Relaxed structures: β-In0.5Ga1.5O3/β-Al1.25In0.5Ga0.25O3 on β-Al0.25In0.25Ga1.5O3(001)

Each layer is strained to the substrate's lattice, and an alloy is one ordered cell. In a superlattice, the layers' middles were held while the interfaces relaxed.

Bulk beta-Al1.25In0.5Ga0.25O3, strained in its (001) plane (Al1.25In0.5Ga0.25O3), relaxed in r2SCAN:
{"group": "Pm", "cell": {"a": 5.804, "b": 3.07, "c": 12.38, "beta": 102.53}, "sites": [["Al", "1a", 0.2112, 0, 0.9172], ["Al", "1a", 0.788, 0, 0.0827], ["Al", "1b", 0.2011, 0.5, 0.4032], ["Al", "1b", 0.2934, 0.5, 0.145], ["Al", "1b", 0.7036, 0.5, 0.8563], ["Ga", "1b", 0.8024, 0.5, 0.5958], ["In", "1a", 0.3352, 0, 0.663], ["In", "1a", 0.6686, 0, 0.3339], ["O", "1a", 0.0961, 0, 0.1457], ["O", "1a", 0.2532, 0, 0.4796], ["O", "1a", 0.4536, 0, 0.8454], ["O", "1a", 0.5464, 0, 0.1551], ["O", "1a", 0.7387, 0, 0.5132], ["O", "1a", 0.9024, 0, 0.8551], ["O", "1b", 0.1022, 0.5, 0.6719], ["O", "1b", 0.2517, 0.5, 0.9921], ["O", "1b", 0.3941, 0.5, 0.3089], ["O", "1b", 0.6023, 0.5, 0.6935], ["O", "1b", 0.7474, 0.5, 0.0088], ["O", "1b", 0.9086, 0.5, 0.3336]]}

A superlattice of the two layers (13 Al, 17 Ga, 10 In and 60 O atoms), relaxed in r2SCAN:
100
Lattice="12.38 0 0 0 3.07 0 5.9284 0 28.811" pbc="T T T"
O 8.172 1.535 0.533
O 1.719 0 0.606
Al 4.724 1.535 1.115
Al 11.083 0 1.191
O 5.607 0 1.411
O 11.969 1.535 1.406
Al 1.429 1.535 1.697
In 7.78 0 1.863
O 3.337 1.535 2.246
O 9.89 0 2.561
O 1.233 0 3.105
O 7.819 1.535 3.392
In 3.306 0 3.791
Al 9.706 1.535 3.979
O 5.428 0 4.187
O 11.547 1.535 4.226
Al 12.412 0 4.465
Ga 6.366 1.535 4.546
O 9.45 0 5.113
O 2.987 1.535 5.148
O 12.803 0 6.211
O 6.931 1.535 6.245
Al 3.48 1.535 6.805
Al 9.83 0 6.863
O 4.36 0 7.101
O 10.706 1.535 7.092
Al 12.547 1.535 7.329
In 6.527 0 7.566
O 2.069 1.535 7.899
O 8.637 0 8.236
O 12.353 0 8.762
O 6.568 1.535 9.079
In 2.033 0 9.455
Al 8.456 1.535 9.653
O 4.165 0 9.852
O 10.29 1.535 9.901
Al 11.153 0 10.13
Ga 5.106 1.535 10.211
O 8.196 0 10.782
O 14.109 1.535 10.816
O 11.549 0 11.874
O 5.652 1.535 11.913
Al 8.572 0 12.533
Al 14.591 1.535 12.476
O 3.074 0 12.79
O 9.446 1.535 12.781
Al 11.295 1.535 12.999
In 5.225 0 13.229
O 13.199 1.535 13.583
O 7.342 0 13.875
O 11.137 0 14.394
O 5.192 1.535 14.726
In 13.176 0 15.137
Ga 7.149 1.535 15.324
O 15.256 0 15.643
O 9.023 1.535 15.653
Ga 9.992 0 15.893
Ga 3.842 1.535 15.982
O 6.785 0 16.48
O 12.729 1.535 16.487
O 10.392 0 17.706
O 4.417 1.535 17.685
Ga 13.266 1.535 18.219
Ga 7.175 0 18.294
O 14.239 0 18.556
O 8.139 1.535 18.555
Ga 10.019 1.535 18.865
In 3.94 0 19.013
O 11.946 1.535 19.51
O 5.989 0 19.753
O 9.833 0 20.294
O 16.256 1.535 20.537
In 11.882 0 21.034
Ga 5.803 1.535 21.182
O 13.963 0 21.491
O 7.683 1.535 21.492
Ga 8.649 0 21.753
Ga 14.93 1.535 21.818
O 5.444 0 22.342
O 11.405 1.535 22.367
O 15.475 1.535 23.538
O 9.056 0 23.564
Ga 11.95 1.535 24.088
Ga 5.851 0 24.152
O 12.926 0 24.402
O 6.823 1.535 24.403
Ga 8.702 1.535 24.718
In 15.01 0 24.872
O 10.621 1.535 25.369
O 17.046 0 25.616
O 8.512 0 26.16
O 14.952 1.535 26.407
In 10.539 0 26.906
Ga 16.854 1.535 27.075
O 12.631 0 27.283
O 6.358 1.535 27.309
Ga 7.303 0 27.597
Ga 13.574 1.535 27.624
O 16.564 0 28.267
O 10.153 1.535 28.266
